Relaxed point defects in GeMg2O4 (Fd-3m)

Each is one defect in a periodic cell, named by the atoms that it adds and removes. Nearby atoms may have rearranged, and its site needn't be the most stable one. Unless it was free, the lattice is the bulk crystal's, which may come from another functional.

Ge in place of one O atom (Ge13Mg24O47, charge +6), loosely relaxed in r2SCAN:
84
Lattice="-8.2476 -4.1238 4.1238 -4.1238 4.1238 8.2476 -4.1238 8.2476 -4.1238" pbc="T T T"
O -6.136 6.161 -2.06
Mg -4.111 6.059 -1.953
Mg -6.38 8.106 -1.986
Mg -2.242 2.128 -0.12
O -10.125 3.967 -0.109
Mg -8.164 4.137 0.036
O -6.163 4.165 0.033
Mg -6.152 6.169 0.026
O -4.09 6.172 0.013
O -6.121 8.256 -0.024
O -4.155 2.065 0.075
Ge -11.799 4.179 0.12
O -8.257 6.202 0.078
Ge -7.164 9.296 1.021
Ge -7.17 1.047 1.06
O -12.31 4.21 1.933
O -10.352 2.106 2.024
Mg -10.288 0.028 2.061
O -8.243 0.022 2.07
O -4.195 0.004 2.108
O -6.186 2.091 2.109
Mg -4.201 2.053 2.097
O -1.873 2.127 2.145
Mg -6.161 4.13 2.071
O -4.057 4.073 2.091
O -8.265 4.235 2.07
Mg -8.004 6.239 2.093
O -6.074 6.181 2.053
O -8.201 8.285 2.1
Ge -9.312 3.173 3.046
Ge -5.103 7.229 3.11
Ge -5.197 -1.048 3.17
O -12.268 6.203 3.805
Mg -8.256 0.172 4.02
O -10.252 -0.026 4.141
O -8.287 2.14 4.11
Mg -6.216 2.097 4.073
O -10.346 4.244 4.078
Mg -4.192 4.183 4.098
O -8.221 6.218 4.084
Mg -8.165 8.219 4.147
O -10.22 8.251 4.051
O -6.166 8.255 4.131
O -6.244 -0.032 4.233
O -4.097 2.112 4.16
O -6.159 4.132 4.163
O -8.298 10.617 4.16
O -8.153 -2.239 4.254
Mg -12.344 4.013 4.262
Mg -10.152 6.235 4.362
Ge -7.206 5.188 5.145
Ge -11.276 9.269 5.13
Ge -11.319 1.007 5.172
Ge -8.304 -2.242 6.036
O -6.32 2.076 6.093
Mg -8.313 2.2 6.11
O -14.329 6.214 6.117
O -12.291 8.175 6.087
O -8.172 -0.298 6.166
Mg -6.042 0.189 6.188
O -10.269 2.015 6.225
Mg -10.29 4.131 6.216
O -12.317 4.155 6.216
O -8.226 4.184 6.223
O -6.146 6.203 6.182
O -8.222 8.212 6.181
Mg -14.252 8.281 6.187
Mg -12.285 6.154 6.32
O -10.294 6.179 6.256
O -4.151 4.189 6.528
Ge -5.486 3.106 7.175
Ge -9.274 7.238 7.273
Ge -9.413 -0.731 7.474
O -8.212 2.004 8.182
Mg -14.225 6.071 8.238
O -12.347 2.066 8.27
Mg -10.33 2.175 8.303
O -10.299 4.13 8.26
Mg -8.325 4.159 8.29
O -6.248 4.201 8.345
O -12.289 6.219 8.286
O -10.462 0.179 8.413
Mg -12.371 2.171 10.228
O -10.344 2.045 10.375

Ge in place of one O atom (Ge13Mg24O47, charge -2), loosely relaxed in r2SCAN:
84
Lattice="-8.2476 -4.1238 4.1238 -4.1238 4.1238 8.2476 -4.1238 8.2476 -4.1238" pbc="T T T"
Mg -4.171 6.121 -2.022
O -6.24 6.173 -1.997
O -10.191 3.919 -0.226
Mg -2.097 2.081 0.006
Mg -8.29 4.134 -0.007
O -6.229 4.153 0.048
Mg -6.217 6.2 0.024
O -6.232 8.214 0.023
O -4.151 2.076 0.061
O -8.286 6.182 0.056
O -4.16 6.163 0.061
Ge -11.795 4.626 0.472
Ge -7.189 1.039 1.039
Ge -7.235 9.279 1.027
O -8.241 0.033 2.046
O -2.12 2.041 2.05
O -8.278 4.184 2.048
Ge -11.098 6.153 1.956
Mg -10.292 0 2.098
O -4.179 0.002 2.102
Mg -2.111 -0.008 2.082
O -10.321 2.05 2.075
O -6.173 2.082 2.092
Mg -4.11 2.054 2.09
Mg -6.212 4.138 2.075
O -4.156 4.119 2.062
Mg -8.276 6.228 2.092
O -6.225 6.187 2.077
O -8.255 8.254 2.095
O -12.534 3.915 2.215
Ge -5.2 -1.047 3.129
Ge -9.311 3.137 3.071
Ge -5.15 7.19 3.099
O -8.414 -1.869 3.89
O -10.326 0.037 4.134
Mg -8.255 0.072 4.117
O -8.228 2.15 4.103
O -4.151 2.053 4.112
Mg -4.03 4.096 4.051
O -10.32 4.191 4.118
O -6.183 4.155 4.087
O -8.276 6.196 4.139
O -6.181 0.009 4.209
Mg -6.17 2.122 4.169
Mg -12.408 4.109 4.155
Mg -8.216 8.208 4.165
O -6.168 8.204 4.161
O -10.288 8.285 4.197
O -8.222 10.141 4.183
O -12.319 6.1 4.357
Mg -10.282 6.281 4.369
Ge -11.334 1.039 5.195
Ge -7.214 5.152 5.155
Ge -11.372 9.314 5.173
O -4.027 4.18 5.974
O -8.134 0.29 6.108
O -10.294 2.112 6.182
Mg -8.193 2.206 6.184
O -12.368 4.107 6.216
Mg -10.34 4.125 6.208
O -8.305 4.185 6.192
O -14.432 6.124 6.186
O -6.207 6.203 6.158
O -12.35 8.238 6.193
O -8.244 8.215 6.234
Mg -6.097 0.349 6.338
O -6.083 2.298 6.255
Mg -12.393 6.167 6.276
O -10.325 6.176 6.313
Ge -9.005 -1.174 7.047
Ge -9.292 7.242 7.299
Ge -4.968 3.317 7.381
O -10.155 -0.082 8.109
O -12.321 2.038 8.199
Mg -10.258 1.992 8.217
Mg -14.438 6.116 8.235
O -8.255 2.106 8.25
O -10.308 4.098 8.253
Mg -8.295 4.147 8.287
O -6.362 4.177 8.297
O -12.36 6.181 8.275
Mg -10.256 -0.074 10.174
Mg -12.372 2.081 10.224
O -10.294 2.05 10.282

Ge in place of one O atom (Ge13Mg24O47, charge -4), loosely relaxed in r2SCAN:
84
Lattice="-8.2476 -4.1238 4.1238 -4.1238 4.1238 8.2476 -4.1238 8.2476 -4.1238" pbc="T T T"
Mg -4.156 6.094 -2.051
O -6.197 6.113 -2.037
O -10.18 3.869 -0.231
Mg -2.122 2.06 0.022
Mg -8.268 4.118 -0.011
O -6.175 4.117 0.019
Mg -6.147 6.173 -0.007
O -4.123 6.152 0.042
O -6.19 8.206 0.035
O -4.159 2.044 0.067
O -8.077 6.098 0.051
Ge -11.799 4.621 0.574
Ge -7.215 9.284 0.999
Ge -7.167 1.038 1.063
Ge -10.686 6.194 1.681
O -8.244 0.034 2.045
O -8.207 4.138 2.042
Mg -6.162 4.138 2.043
Mg -2.185 -0.065 2.116
Mg -10.275 -0.011 2.095
O -10.314 2.043 2.057
Mg -4.117 1.976 2.134
O -2.096 2.012 2.055
O -6.158 2.128 2.058
O -4.124 4.103 2.061
Mg -8.169 6.217 2.061
O -6.147 6.178 2.066
O -8.235 8.265 2.066
O -4.258 -0.087 2.239
O -12.602 3.87 2.19
Ge -9.32 3.166 3.05
Ge -5.11 7.198 3.097
Ge -5.398 -1.183 3.457
O -8.481 -1.886 3.891
Mg -3.97 4.102 4.049
O -10.326 0.034 4.127
Mg -8.233 0.071 4.138
O -4.118 2.099 4.124
O -8.258 2.197 4.113
Mg -12.383 4.119 4.103
O -6.155 4.204 4.072
O -8.26 6.181 4.11
Mg -8.24 8.192 4.13
O -6.164 8.186 4.149
O -10.305 8.265 4.136
O -6.248 0.341 4.154
Mg -6.179 2.236 4.171
O -10.329 4.138 4.162
Mg -10.309 6.217 4.2
O -8.204 10.12 4.166
O -12.318 6.098 4.292
Ge -11.308 1.038 5.203
Ge -7.213 5.159 5.158
Ge -11.371 9.285 5.157
O -4.037 4.164 5.981
O -8.219 0.341 6.124
Mg -6.126 0.366 6.247
O -10.314 2.129 6.213
Mg -8.2 2.237 6.192
O -12.352 4.118 6.195
Mg -10.327 4.138 6.209
O -8.299 4.204 6.214
O -14.407 6.113 6.172
Mg -12.378 6.174 6.223
O -10.305 6.178 6.222
O -6.204 6.202 6.166
O -12.336 8.206 6.181
O -8.221 8.186 6.206
O -6.095 2.334 6.276
Ge -8.919 -1.18 6.976
Ge -9.274 7.197 7.26
Ge -4.964 3.332 7.406
O -10.131 -0.089 8.112
O -12.304 2.044 8.212
O -10.31 4.103 8.246
Mg -14.422 6.095 8.214
O -12.328 6.151 8.248
Mg -10.238 1.978 8.254
O -8.247 2.099 8.253
O -6.39 4.164 8.334
Mg -8.323 4.101 8.405
Mg -10.255 -0.064 10.188
Mg -12.349 2.06 10.25
O -10.315 2.012 10.274

Ge in place of one O atom (Ge13Mg24O47, charge +3, atomic moments summing to 0.8 μB), loosely relaxed in r2SCAN:
84
Lattice="-8.2476 -4.1238 4.1238 -4.1238 4.1238 8.2476 -4.1238 8.2476 -4.1238" pbc="T T T"
O -6.247 6.159 -1.998
Mg -4.155 6.151 -1.995
Mg -6.35 8.195 -1.882
Mg -8.03 3.976 -0.16
O -10.039 4.025 -0.115
O -4.141 2.044 0.047
Mg -2.209 2.241 -0.034
O -6.122 4.146 0.044
Mg -6.101 6.159 0.04
O -4.11 6.217 0.029
O -8.428 6.135 0.147
O -6.258 8.187 0.097
Ge -7.186 1.022 1.039
Ge -7.237 9.315 1.06
Ge -9.944 5.272 1.173
O -2.05 2.019 2.047
O -10.338 2.104 2.038
O -8.424 4.266 2.001
Mg -10.293 0.038 2.052
O -8.248 0.031 2.072
O -4.171 0.013 2.086
O -6.195 2.105 2.079
Mg -4.124 2.084 2.094
Mg -6.104 4.131 2.07
O -4.089 4.112 2.089
O -6.04 6.166 2.071
O -8.287 8.295 2.12
O -12.627 4.01 2.25
Mg -7.887 6.394 2.244
Ge -5.237 -0.995 3.08
Ge -9.339 3.076 3.14
Ge -5.065 7.247 3.134
O -8.479 -1.888 4.024
O -10.327 0.09 4.111
Mg -8.286 0.067 4.125
O -8.241 2.108 4.128
Mg -6.204 2.095 4.1
O -4.151 2.083 4.144
O -6.197 4.149 4.099
Mg -4.097 4.143 4.119
O -10.318 4.194 4.118
O -12.308 6.173 4.086
O -8.266 6.219 4.137
O -10.276 8.244 4.089
O -6.184 8.243 4.116
O -8.22 10.343 4.145
O -6.219 -0.003 4.181
Mg -12.392 4.128 4.189
Mg -8.245 8.288 4.183
Mg -10.279 6.226 4.273
Ge -8.269 -3.455 4.809
Ge -11.329 9.278 5.126
Ge -11.338 1.071 5.198
Ge -7.215 5.164 5.167
O -6.225 2.091 6.146
Mg -14.374 8.234 6.133
O -12.332 8.21 6.125
O -8.199 -0.011 6.18
Mg -6.184 0.121 6.207
O -10.284 2.099 6.21
Mg -8.27 2.081 6.191
O -12.324 4.15 6.198
Mg -10.292 4.136 6.225
O -8.226 4.139 6.227
O -4.083 4.145 6.194
O -14.415 6.193 6.187
Mg -12.375 6.16 6.159
O -10.304 6.19 6.235
O -6.215 6.224 6.18
O -8.238 8.262 6.199
Ge -5.107 3.023 7.12
Ge -9.257 -1.041 7.202
Ge -9.247 7.217 7.234
O -10.281 0.001 8.232
O -8.202 2.112 8.238
O -12.326 6.149 8.227
Mg -14.369 6.153 8.234
O -12.319 2.059 8.274
Mg -10.278 2.059 8.256
O -10.278 4.102 8.272
Mg -8.268 4.142 8.265
O -5.939 4.18 8.31
O -10.33 2.039 10.328
Mg -12.405 2.116 10.271

Ge in place of one O atom (Ge13Mg24O47, charge +1, atomic moments summing to 0.6 μB), loosely relaxed in r2SCAN:
84
Lattice="-8.2476 -4.1238 4.1238 -4.1238 4.1238 8.2476 -4.1238 8.2476 -4.1238" pbc="T T T"
Mg -4.16 6.143 -2.045
O -6.252 6.173 -1.992
O -10.366 3.954 -0.178
O -4.138 2.048 0.037
Mg -2.132 2.075 -0.02
Mg -8.299 4.105 0.025
O -6.219 4.154 0.026
Mg -6.158 6.179 0.019
O -4.113 6.196 -0.007
O -6.193 8.212 -0.008
O -8.447 6.186 0.201
Ge -11.654 4.847 0.716
Ge -7.216 1.033 1.033
Ge -7.195 9.298 1.002
Ge -10.231 6.07 1.838
O -10.326 2.086 2.038
O -12.536 3.986 2.02
Mg -6.153 4.101 2.048
Mg -10.292 0.018 2.081
O -8.245 -0.005 2.064
O -4.151 -0.022 2.083
Mg -2.133 -0.037 2.074
O -2.058 2.034 2.057
O -6.174 2.07 2.058
Mg -4.118 2.052 2.078
O -4.115 4.1 2.058
O -8.214 4.176 2.076
O -6.024 6.174 2.052
O -8.189 8.307 2.114
Mg -7.884 6.306 2.281
Ge -5.222 -1.017 3.111
Ge -9.288 3.121 3.078
Ge -5.061 7.251 3.11
O -8.423 -2.114 3.965
O -12.251 6.185 4.04
O -10.307 -0.002 4.126
Mg -8.254 -0.033 4.123
O -6.212 0.048 4.149
O -8.267 2.067 4.11
Mg -6.224 2.094 4.088
O -4.144 2.063 4.114
Mg -12.355 4.129 4.081
O -6.176 4.136 4.102
Mg -4.115 4.117 4.098
O -10.302 4.172 4.136
O -6.162 8.235 4.129
O -8.274 10.318 4.114
O -8.188 6.238 4.216
O -10.278 8.291 4.168
Mg -8.228 8.285 4.177
Mg -10.183 6.26 4.357
Ge -11.338 1.032 5.156
Ge -7.185 5.132 5.198
Ge -11.372 9.29 5.176
O -6.239 2.151 6.137
O -14.371 6.173 6.128
O -8.2 0.003 6.169
O -10.312 2.07 6.195
Mg -8.287 2.075 6.157
Mg -10.311 4.115 6.204
O -8.267 4.121 6.2
O -4.13 4.117 6.152
O -12.332 4.158 6.16
Mg -12.352 6.193 6.185
O -6.187 6.205 6.193
O -12.385 8.238 6.203
O -8.243 8.256 6.22
Mg -6.106 0.248 6.27
O -10.315 6.186 6.279
Ge -9.251 -1.041 7.18
Ge -5.184 3.111 7.193
Ge -9.277 7.241 7.277
O -10.292 -0.013 8.218
O -12.323 2.047 8.249
O -8.257 2.061 8.229
Mg -14.423 6.124 8.199
O -12.377 6.184 8.246
Mg -10.29 2.05 8.251
O -10.313 4.103 8.254
Mg -8.273 4.113 8.253
O -6.222 4.116 8.251
Mg -10.302 -0.041 10.234
O -10.323 2.038 10.319
Mg -12.402 2.068 10.251

Ge in place of one O atom (Ge13Mg24O47, charge +5, atomic moments summing to 0.7 μB), loosely relaxed in r2SCAN:
84
Lattice="-8.2476 -4.1238 4.1238 -4.1238 4.1238 8.2476 -4.1238 8.2476 -4.1238" pbc="T T T"
O -6.142 6.191 -2.054
Mg -4.115 6.095 -1.957
Mg -6.299 8.181 -1.995
O -10.173 3.984 -0.111
Mg -2.161 2.119 -0.049
Mg -8.185 4.138 0.027
O -6.159 4.161 0.04
Mg -6.17 6.178 0.018
O -4.105 6.191 0.018
O -6.139 8.25 -0.004
O -4.122 2.064 0.067
Ge -11.863 4.194 0.11
O -8.264 6.2 0.083
Ge -7.184 1.046 1.049
Ge -7.179 9.289 1.031
O -12.335 4.199 1.926
O -10.351 2.1 2.025
Ge -12.021 6.054 1.952
Mg -10.301 0.023 2.07
O -8.25 0.025 2.072
O -4.163 0.007 2.112
Mg -4.202 2.044 2.085
O -1.789 2.046 2.074
O -6.19 2.089 2.098
Mg -6.164 4.133 2.076
O -4.051 4.07 2.095
O -8.265 4.223 2.068
Mg -8.036 6.23 2.1
O -6.089 6.182 2.061
O -8.224 8.281 2.107
Ge -9.319 3.17 3.049
Ge -5.108 7.229 3.114
Ge -5.186 -1.047 3.156
O -12.316 6.221 3.939
Mg -8.271 0.148 4.04
O -10.271 -0.006 4.137
O -8.295 2.133 4.108
Mg -6.228 2.087 4.067
O -10.355 4.247 4.076
Mg -4.175 4.179 4.113
O -8.226 6.217 4.1
O -10.231 8.271 4.071
O -6.174 8.253 4.135
O -8.294 10.589 4.138
O -8.208 -2.229 4.223
O -6.247 -0.036 4.214
O -4.096 2.107 4.151
O -6.156 4.131 4.169
Mg -8.179 8.23 4.154
Mg -12.366 4.046 4.253
Mg -10.174 6.249 4.353
Ge -11.291 9.289 5.146
Ge -11.329 1.024 5.171
Ge -7.207 5.185 5.162
O -6.322 2.046 6.074
Mg -8.324 2.136 6.129
O -14.354 6.207 6.137
O -12.29 8.211 6.141
O -8.222 -0.17 6.189
Mg -6.08 0.147 6.193
O -10.293 2.047 6.218
Mg -10.29 4.133 6.218
O -12.326 4.159 6.221
O -8.225 4.156 6.219
O -6.153 6.202 6.202
O -8.229 8.233 6.186
Mg -14.264 8.27 6.164
Mg -12.295 6.175 6.276
O -10.285 6.182 6.262
O -4.154 4.165 6.48
Ge -5.474 3.071 7.146
Ge -9.26 7.238 7.279
Ge -9.459 -0.849 7.378
O -8.208 2.045 8.203
Mg -14.248 6.082 8.233
O -12.349 2.066 8.277
Mg -10.318 2.152 8.293
O -10.295 4.128 8.266
Mg -8.303 4.151 8.288
O -6.223 4.173 8.311
O -12.302 6.217 8.27
O -10.426 0.138 8.367
Mg -12.367 2.167 10.249
O -10.333 2.044 10.356

Ge in place of one O atom (Ge13Mg24O47, charge -1, atomic moments summing to 0.6 μB), loosely relaxed in r2SCAN:
84
Lattice="-8.2476 -4.1238 4.1238 -4.1238 4.1238 8.2476 -4.1238 8.2476 -4.1238" pbc="T T T"
Mg -4.161 6.128 -2.037
O -6.235 6.177 -2.003
O -10.208 3.928 -0.198
Mg -2.121 2.079 -0.012
Mg -8.291 4.126 -0.002
O -6.225 4.147 0.038
Mg -6.193 6.196 0.013
O -4.145 6.18 0.039
O -6.218 8.229 0.012
O -4.163 2.072 0.061
O -8.261 6.181 0.058
Ge -11.848 4.625 0.482
Ge -7.204 1.04 1.039
Ge -7.229 9.285 1.024
Ge -10.761 6.088 1.843
Mg -10.291 0.006 2.096
O -8.24 0.03 2.065
O -4.184 0.009 2.114
Mg -2.123 -0.019 2.082
O -10.31 2.052 2.077
O -6.183 2.064 2.107
Mg -4.119 2.057 2.092
O -2.061 2.07 2.069
Mg -6.196 4.118 2.065
O -4.144 4.112 2.065
O -8.251 4.162 2.063
Mg -8.147 6.23 2.113
O -6.162 6.182 2.062
O -8.225 8.254 2.101
O -12.536 3.942 2.181
Ge -5.189 -1.051 3.142
Ge -9.291 3.117 3.083
Ge -5.126 7.225 3.081
O -8.429 -1.907 3.925
O -10.328 0.026 4.142
Mg -8.268 0.027 4.132
O -8.24 2.102 4.143
O -4.155 2.053 4.112
Mg -12.396 4.124 4.111
O -6.197 4.14 4.088
Mg -4.1 4.124 4.069
O -10.317 4.218 4.081
O -8.249 6.199 4.139
O -6.152 8.219 4.148
Mg -6.181 2.11 4.179
O -12.324 6.186 4.174
Mg -8.195 8.211 4.175
O -10.283 8.285 4.202
O -8.218 10.141 4.17
O -6.197 -0.053 4.277
Mg -10.247 6.292 4.338
Ge -11.346 1.042 5.183
Ge -7.214 5.14 5.164
Ge -11.37 9.315 5.179
O -4.07 4.18 5.99
O -8.186 0.112 6.193
O -10.297 2.098 6.187
Mg -8.216 2.146 6.205
O -12.359 4.143 6.165
Mg -10.333 4.128 6.192
O -8.308 4.157 6.185
O -14.409 6.15 6.151
Mg -12.389 6.193 6.217
O -6.216 6.204 6.164
O -12.371 8.236 6.174
O -8.241 8.219 6.233
O -6.121 2.262 6.264
O -10.332 6.183 6.273
Mg -6.069 0.328 6.365
Ge -9.195 -1.044 7.171
Ge -9.296 7.238 7.283
Ge -4.996 3.301 7.384
O -10.264 -0.006 8.184
Mg -10.296 2.048 8.246
O -12.332 2.065 8.206
O -8.276 2.082 8.249
O -10.319 4.111 8.243
Mg -14.428 6.123 8.224
O -12.355 6.178 8.249
Mg -8.312 4.141 8.282
O -6.384 4.179 8.31
Mg -10.298 -0.039 10.226
Mg -12.394 2.084 10.239
O -10.31 2.066 10.307

Ge in place of one O atom (Ge13Mg24O47, charge -3, atomic moments summing to 0.6 μB), loosely relaxed in r2SCAN:
84
Lattice="-8.2476 -4.1238 4.1238 -4.1238 4.1238 8.2476 -4.1238 8.2476 -4.1238" pbc="T T T"
O -6.17 6.117 -2.059
Mg -4.131 6.115 -2.069
Mg -6.317 8.166 -1.999
O -10.18 3.876 -0.195
Mg -2.149 2.067 0.009
Mg -8.25 4.112 -0.015
O -6.156 4.101 0.005
O -7.994 6.086 0.02
Mg -6.094 6.161 -0.023
O -4.097 6.172 0.022
O -6.172 8.229 0.03
O -4.172 2.034 0.061
Ge -11.847 4.659 0.586
Ge -7.213 9.292 1.002
Ge -7.177 1.038 1.058
Ge -10.446 6.138 1.493
Mg -6.147 4.112 2.032
Mg -10.277 -0.004 2.091
O -8.248 0.035 2.052
O -10.298 2.045 2.059
Mg -4.15 1.97 2.135
O -6.171 2.108 2.074
O -2.087 2.051 2.089
O -8.178 4.108 2.059
O -4.113 4.097 2.076
Mg -8.032 6.221 2.065
O -6.067 6.166 2.052
O -8.197 8.258 2.072
O -4.254 -0.088 2.242
O -12.598 3.907 2.183
Ge -9.297 3.141 3.063
Ge -5.083 7.233 3.084
Ge -5.347 -1.194 3.457
O -8.506 -1.895 3.932
O -10.334 0.027 4.137
Mg -8.246 0.039 4.146
O -4.121 2.107 4.128
Mg -12.377 4.136 4.081
Mg -4.08 4.139 4.088
O -10.325 4.164 4.125
O -6.173 4.181 4.077
O -12.337 6.186 4.119
Mg -10.286 6.226 4.114
O -8.231 6.181 4.101
Mg -8.223 8.197 4.139
O -6.148 8.204 4.132
O -10.293 8.259 4.13
O -6.272 0.313 4.197
O -8.281 2.148 4.16
Mg -6.195 2.208 4.187
O -8.186 10.126 4.157
Ge -11.324 1.04 5.197
Ge -7.219 5.145 5.164
Ge -11.352 9.283 5.154
O -4.082 4.176 6.014
O -14.382 6.147 6.134
O -12.354 8.209 6.15
O -8.265 0.113 6.208
O -10.307 2.099 6.226
Mg -8.218 2.141 6.219
O -12.332 4.148 6.153
Mg -10.306 4.137 6.179
O -8.291 4.159 6.205
Mg -12.361 6.198 6.168
O -10.3 6.181 6.161
O -6.223 6.202 6.168
O -8.213 8.194 6.202
Mg -6.09 0.323 6.258
O -6.121 2.289 6.303
Ge -9.236 -1.036 7.175
Ge -9.271 7.185 7.23
Ge -4.982 3.317 7.426
O -10.276 0 8.213
O -12.317 2.074 8.23
O -10.312 4.116 8.233
Mg -14.403 6.104 8.201
O -12.314 6.149 8.219
Mg -10.283 2.052 8.298
O -8.272 2.063 8.25
Mg -8.324 4.089 8.382
O -6.402 4.175 8.359
Mg -10.3 -0.022 10.26
O -10.333 2.037 10.302
Mg -12.373 2.074 10.278

Ge in place of one Mg atom (Ge13Mg23O48, charge +2), relaxed in r2SCAN:
84
Lattice="-8.2476 -4.1238 4.1238 -4.1238 4.1238 8.2476 -4.1238 8.2476 -4.1238" pbc="T T T"
O -6.14 6.186 -2.062
Mg -4.092 6.22 -2.021
O -4.106 2.07 -0.026
Mg -2.05 2.063 0.011
O -10.311 4.114 -0.007
Mg -8.239 4.122 -0.008
O -6.169 4.129 -0.027
O -8.238 6.185 -0.003
Mg -6.186 6.184 -0.001
O -4.133 6.182 0.001
O -6.201 8.238 0.026
Ge -7.199 1.026 1.028
Ge -11.348 5.157 1.022
Ge -7.199 9.302 1.046
O -4.109 0 2.044
Mg -8.278 6.147 2.021
Mg -10.271 0.025 2.1
O -8.253 -0.003 2.051
Mg -2.063 0.006 2.071
O -10.312 2.056 2.058
O -6.17 2.068 2.062
Mg -4.123 2.06 2.061
O -2.076 2.052 2.06
O -12.377 4.115 2.06
O -8.241 4.129 2.063
Mg -6.183 4.113 2.052
O -4.138 4.119 2.079
O -10.306 6.188 2.064
O -6.23 6.181 2.061
O -8.254 8.241 2.196
Ge -5.152 -1.03 3.075
Ge -9.27 3.086 3.1
Ge -5.17 7.189 3.075
O -8.254 -2.052 4.116
O -10.319 -0.004 4.118
Mg -8.247 -0.002 4.123
O -6.176 -0.001 4.129
O -8.24 2.047 4.13
O -4.14 2.049 4.149
Mg -6.197 2.057 4.112
Mg -12.379 4.122 4.131
O -10.307 4.129 4.129
O -6.199 4.139 4.119
Mg -4.128 4.122 4.128
Mg -10.35 6.148 4.092
O -12.373 6.185 4.133
O -8.254 6.317 4.115
O -10.174 8.241 4.117
Ge -8.247 8.245 4.123
O -6.321 8.25 4.13
O -8.24 10.173 4.131
Ge -11.342 1.026 5.171
Ge -7.195 5.168 5.175
Ge -11.324 9.302 5.171
O -8.24 8.25 6.05
Mg -6.222 -0.029 6.147
O -10.309 6.181 6.14
O -8.241 -0.001 6.195
O -6.189 2.022 6.182
O -10.308 2.068 6.2
Mg -8.258 2.056 6.174
O -12.397 4.129 6.201
Mg -10.318 4.113 6.187
O -8.251 4.139 6.171
O -4.119 4.104 6.199
O -14.433 6.186 6.23
Mg -12.371 6.183 6.185
O -6.182 6.222 6.188
O -12.344 8.238 6.17
Ge -9.295 -1.03 7.219
Ge -5.175 3.075 7.195
Ge -9.294 7.189 7.2
O -8.221 2.049 8.23
Mg -10.309 2.06 8.247
O -10.291 4.119 8.233
Mg -8.242 4.122 8.243
O -12.369 6.181 8.237
O -10.327 0.001 8.261
O -12.397 2.07 8.264
O -6.171 4.104 8.251
Mg -14.392 6.22 8.278
Mg -10.3 0.006 10.307
Mg -12.36 2.063 10.32
O -10.31 2.052 10.294

Ge in place of one Mg atom (Ge13Mg23O48, charge +1, atomic moments summing to 0.8 μB), loosely relaxed in r2SCAN:
84
Lattice="-8.2476 -4.1238 4.1238 -4.1238 4.1238 8.2476 -4.1238 8.2476 -4.1238" pbc="T T T"
O -6.162 6.188 -2.059
Mg -4.107 6.209 -2.036
O -4.114 2.054 0
Mg -2.059 2.064 0.006
O -10.309 4.116 -0.007
Mg -8.248 4.122 0
O -6.193 4.129 0.001
O -8.24 6.184 0.004
Mg -6.185 6.184 -0.001
O -4.131 6.183 -0.005
O -6.177 8.238 -0.003
Ge -7.211 1.026 1.03
Ge -11.346 5.156 1.024
Ge -7.197 9.296 1.017
Mg -8.263 6.158 2.034
Mg -10.284 0.013 2.086
O -8.255 -0.006 2.061
O -4.113 0.002 2.054
Mg -2.062 0.003 2.062
O -10.313 2.056 2.057
O -6.177 2.063 2.064
Mg -4.123 2.06 2.061
O -2.07 2.056 2.058
O -12.377 4.116 2.061
O -8.241 4.127 2.062
Mg -6.184 4.116 2.061
O -4.133 4.118 2.069
O -10.305 6.188 2.066
O -6.208 6.179 2.058
O -8.247 8.244 2.117
Ge -5.154 -1.03 3.087
Ge -9.272 3.087 3.098
Ge -5.141 7.195 3.073
O -8.255 -2.054 4.115
O -10.309 -0.006 4.115
Mg -8.247 -0.002 4.123
O -6.185 0.002 4.131
O -8.239 2.05 4.131
Mg -6.188 2.056 4.117
O -4.132 2.066 4.122
Mg -12.371 4.122 4.123
O -10.309 4.128 4.129
O -6.179 4.117 4.119
Mg -4.119 4.122 4.119
O -12.367 6.184 4.131
Mg -10.336 6.158 4.107
O -8.249 6.237 4.121
O -10.253 8.244 4.123
Ge -8.247 8.245 4.123
O -6.241 8.247 4.123
O -8.245 10.253 4.126
Ge -11.34 1.026 5.159
Ge -7.198 5.141 5.172
Ge -11.353 9.296 5.174
O -8.247 8.247 6.13
O -8.239 0.002 6.186
Mg -6.21 -0.018 6.16
O -6.189 2.039 6.181
O -10.306 2.064 6.193
Mg -8.254 2.056 6.182
O -12.369 4.129 6.177
Mg -10.309 4.116 6.186
O -8.251 4.117 6.191
O -4.119 4.126 6.179
O -14.429 6.188 6.208
Mg -12.371 6.184 6.185
O -10.312 6.179 6.162
O -6.181 6.204 6.189
O -12.373 8.238 6.193
Ge -9.283 -1.03 7.217
Ge -5.173 3.101 7.198
Ge -9.297 7.195 7.229
Mg -10.309 2.06 8.247
O -8.248 2.066 8.238
O -10.302 4.118 8.237
O -12.375 6.183 8.24
O -10.316 0.002 8.257
O -12.37 2.054 8.256
Mg -8.251 4.122 8.251
O -6.191 4.126 8.251
Mg -14.406 6.209 8.263
Mg -10.308 0.003 10.308
Mg -12.364 2.064 10.312
O -10.312 2.056 10.301
